Relaxed surfaces of Cu3TiTe4 (P-43m)

Miller indices refer to the conventional cell with roughly a = 5.8 Å. A slab's termination, or an adsorbate's site, needn't be the most stable one. Unless it was free, the lattice is the bulk crystal's, which may come from another functional.

A (100) slab (18 Cu, 24 Te and 6 Ti atoms), relaxed in PBEsol:
48
Lattice="5.8033 0 0 0 11.6067 0 0 0 32.11" pbc="T T F"
Cu 2.902 8.705 7.675
Te 4.377 1.441 8.718
Te 1.426 4.362 8.718
Te 4.468 7.122 8.688
Te 1.335 10.288 8.688
Cu 2.915 0.011 10.223
Cu 0 2.902 10.234
Cu 2.888 5.792 10.223
Cu 0 8.705 10.205
Ti 2.902 8.705 10.238
Ti 2.902 2.902 10.28
Te 1.374 1.36 11.787
Te 4.429 4.444 11.787
Te 1.378 7.194 11.755
Te 4.425 10.216 11.755
Cu 2.902 2.902 13.146
Cu 2.902 8.705 13.146
Te 4.416 1.371 14.53
Te 1.387 4.432 14.53
Te 4.435 7.185 14.528
Te 1.368 10.225 14.528
Cu 0 2.902 16.042
Cu 2.892 0 16.055
Ti 2.902 2.902 16.059
Cu 2.911 5.803 16.055
Cu 0 8.705 16.068
Ti 2.902 8.705 16.051
Te 1.368 1.382 17.582
Te 4.435 4.422 17.582
Te 1.387 7.175 17.58
Te 4.416 10.235 17.58
Cu 2.902 2.902 18.964
Cu 2.902 8.705 18.964
Te 4.429 7.163 20.323
Te 1.374 10.247 20.323
Te 4.425 1.39 20.355
Te 1.378 4.413 20.355
Ti 2.902 8.705 21.83
Cu 0 2.902 21.905
Ti 2.902 2.902 21.872
Cu 2.888 5.815 21.887
Cu 0 8.705 21.876
Cu 2.915 11.596 21.887
Te 1.335 1.318 23.422
Te 4.468 4.485 23.422
Te 1.426 7.245 23.392
Te 4.377 10.165 23.392
Cu 2.902 2.902 24.435

A (100) slab (9 Cu, 12 Te and 3 Ti atoms), relaxed in PBEsol with the first 11 atoms held:
24
Lattice="5.8033 0 0 0 5.8033 0 0 0 30.735" pbc="T T F"
Te 4.428 1.375 11.778
Te 1.375 4.428 11.778
Cu 2.902 2.902 13.153
Te 1.375 1.375 14.528
Te 4.428 4.428 14.528
Cu 2.902 0 16.055
Cu 0 2.902 16.055
Ti 2.902 2.902 16.055
Te 4.428 1.375 17.582
Te 1.375 4.428 17.582
Cu 2.902 2.902 18.957
Cu 2.902 2.902 7.695
Te 1.333 1.333 8.707
Te 4.47 4.47 8.707
Cu 2.902 0 10.236
Cu 0 2.902 10.236
Ti 2.902 2.902 10.273
Te 1.369 1.369 20.318
Te 4.434 4.434 20.318
Ti 2.902 2.902 21.832
Cu 2.902 0 21.866
Cu 0 2.902 21.866
Te 4.392 1.411 23.355
Te 1.411 4.392 23.355

A (111) slab (12 Cu, 16 Te and 4 Ti atoms), relaxed in PBEsol with the first 16 atoms held:
32
Lattice="8.2072 0 0 4.1036 7.1076 0 0 0 26.427" pbc="T T F"
Ti 8.207 4.738 10.701
Te 4.104 2.369 11.407
Te 8.207 2.245 11.582
Te 6.048 5.985 11.582
Te 10.366 5.985 11.582
Cu 4.104 0 12.376
Cu 2.052 3.554 12.376
Cu 6.155 3.554 12.376
Ti 4.104 2.369 14.051
Te 0 0 14.758
Te 6.263 3.616 14.933
Te 10.152 3.616 14.933
Te 8.207 6.984 14.933
Cu 2.052 1.185 15.726
Cu 6.155 1.185 15.726
Cu 4.104 4.738 15.726
Ti 0 0 7.389
Te 2.119 1.224 8.147
Te 6.088 1.224 8.147
Te 4.104 4.66 8.147
Te 8.207 4.738 8.077
Cu 8.207 2.351 9.014
Cu 6.139 5.932 9.014
Cu 10.275 5.932 9.014
Ti 0 0 17.4
Te 2.178 1.257 18.287
Te 6.03 1.257 18.287
Te 4.104 4.593 18.287
Cu 8.207 2.411 18.725
Cu 6.192 5.902 18.725
Cu 10.223 5.902 18.725
Te 8.207 4.738 19.534

A (211) slab (15 Cu, 20 Te and 5 Ti atoms), relaxed in PBEsol with the first 16 atoms held:
40
Lattice="8.2072 0 0 0 10.0517 0 0 0 25.5471" pbc="T T F"
Cu 2.052 6.701 11.028
Cu 6.155 6.701 11.028
Te 2.159 9.258 11.089
Te 6.048 9.258 11.089
Te 0 2.557 12.088
Cu 0 0 12.212
Te 4.104 2.382 12.212
Ti 4.104 5.026 12.212
Cu 2.052 3.351 13.397
Cu 6.155 3.351 13.397
Te 1.945 5.907 13.459
Te 6.263 5.907 13.459
Te 4.104 9.258 14.458
Ti 0 1.675 14.581
Cu 4.104 6.701 14.581
Te 0 9.083 14.581
Te 4.104 9.154 7.34
Te 0 9.293 7.301
Ti 4.104 1.652 7.535
Cu 0 6.896 7.766
Cu 2.081 10.026 8.633
Cu 6.126 10.026 8.633
Te 1.982 2.532 8.665
Te 6.225 2.532 8.665
Te 4.104 5.898 9.726
Cu 4.104 3.336 9.832
Ti 0 8.401 9.849
Te 0 5.675 9.879
Te 2.161 2.557 15.832
Te 6.046 2.557 15.832
Cu 2.041 10.029 15.808
Cu 6.166 10.029 15.808
Cu 0 3.54 16.624
Te 4.104 5.664 16.93
Ti 4.104 8.348 16.945
Cu 2.024 6.769 17.789
Cu 6.183 6.769 17.789
Te 0 5.434 18.187
Te 1.98 9.21 18.208
Te 6.227 9.21 18.208

A (311) slab (18 Cu, 24 Te and 6 Ti atoms), relaxed in PBEsol with the first 23 atoms held:
48
Lattice="8.2072 0 0 4.1036 13.6101 0 0 0 25.7046" pbc="T T F"
Cu 4.104 2.475 10.85
Cu 6.155 9.28 10.85
Cu 10.259 9.28 10.85
Te 4.104 5.014 11.173
Te 8.207 4.82 11.264
Te 6.263 11.786 11.356
Te 10.152 11.786 11.356
Ti 8.207 7.424 11.724
Cu 2.052 5.568 12.599
Cu 6.155 5.568 12.599
Cu 4.104 12.373 12.599
Te 8.207 1.302 12.923
Te 4.104 1.108 13.014
Te 6.048 8.075 13.105
Te 10.366 8.075 13.105
Ti 4.104 3.712 13.474
Cu 2.052 1.856 14.349
Cu 6.155 1.856 14.349
Cu 8.207 8.661 14.349
Te 8.207 11.2 14.672
Te 4.104 11.006 14.764
Te 1.945 4.363 14.855
Te 6.263 4.363 14.855
Te 8.207 12.356 7.639
Te 4.104 12.498 7.64
Cu 4.104 10.059 7.665
Ti 4.104 1.214 8.297
Cu 6.187 12.977 9.075
Cu 10.227 12.977 9.075
Cu 8.207 6.371 9.378
Te 8.207 8.808 9.377
Te 4.104 8.479 9.525
Te 1.981 1.877 9.565
Te 6.226 1.877 9.565
Ti 4.104 11.158 9.989
Ti 4.104 13.598 15.208
Cu 4.104 5.195 15.81
Cu 6.158 11.716 16.146
Cu 10.256 11.716 16.146
Te 8.207 7.215 16.468
Te 2.121 0.617 16.571
Te 6.086 0.617 16.571
Ti 8.207 9.853 16.955
Cu 6.137 8.132 17.526
Cu 10.277 8.132 17.526
Te 4.104 6.769 17.702
Te 6.073 10.467 18.348
Te 10.341 10.467 18.348
